Relaxed crystal structures

Eu5Rh2 (C2/c), relaxed in r2SCAN+rVV10:
{"group": "C2/c", "cell": {"a": 16.258, "b": 6.546, "c": 7.577, "beta": 96.97}, "sites": [["Eu", "4e", 0, 0.08, 0.25], ["Eu", "8f", 0.0908, 0.3848, 0.9199], ["Eu", "8f", 0.2174, 0.0816, 0.317], ["Rh", "8f", 0.11, 0.2102, 0.5795]]}

EuMgPd (Pnma), relaxed in r2SCAN+rVV10:
{"group": "Pnma", "cell": {"a": 7.413, "b": 4.335, "c": 8.589}, "sites": [["Eu", "4c", 0.0335, 0.25, 0.1761], ["Mg", "4c", 0.1353, 0.25, 0.5598], ["Pd", "4c", 0.2692, 0.25, 0.8752]]}

EuCu (Pnma), relaxed in r2SCAN+rVV10:
{"group": "Pnma", "cell": {"a": 7.767, "b": 4.282, "c": 5.807}, "sites": [["Eu", "4c", 0.1779, 0.25, 0.121], ["Cu", "4c", 0.03, 0.25, 0.6014]]}

CaCu (Pnma), no spin, relaxed in r2SCAN+rVV10:
{"group": "Pnma", "cell": {"a": 7.696, "b": 4.211, "c": 5.726}, "sites": [["Ca", "4c", 0.1794, 0.25, 0.122], ["Cu", "4c", 0.029, 0.25, 0.6004]]}

Eu2PdGe (Amm2), relaxed in r2SCAN+rVV10:
{"group": "Amm2", "cell": {"a": 4.413, "b": 4.444, "c": 10.409}, "sites": [["Eu", "2a", 0, 0, 0], ["Eu", "2b", 0.5, 0, 0.2879], ["Pd", "2a", 0, 0, 0.7068], ["Ge", "2b", 0.5, 0, 0.5846]]}

Eu3Tl2 (C2/c), relaxed in r2SCAN+rVV10:
{"group": "C2/c", "cell": {"a": 8.82, "b": 8.774, "c": 8.986, "beta": 112.04}, "sites": [["Eu", "4e", 0, 0.1687, 0.25], ["Eu", "8f", 0.198, 0.4541, 0.9667], ["Tl", "8f", 0.1101, 0.2079, 0.6537]]}

Eu3Tl2 (P4/mbm), relaxed in r2SCAN+rVV10:
{"group": "P4/mbm", "cell": {"a": 9.069, "c": 4.005}, "sites": [["Eu", "2a", 0, 0, 0], ["Eu", "4h", 0.166, 0.666, 0.5], ["Tl", "4g", 0.3691, 0.8691, 0]]}

Eu (Cmme), relaxed in r2SCAN+rVV10:
{"group": "Cmme", "cell": {"a": 4.52, "b": 6.086, "c": 6.065}, "sites": [["Eu", "4g", 0, 0.25, 0.2349]]}
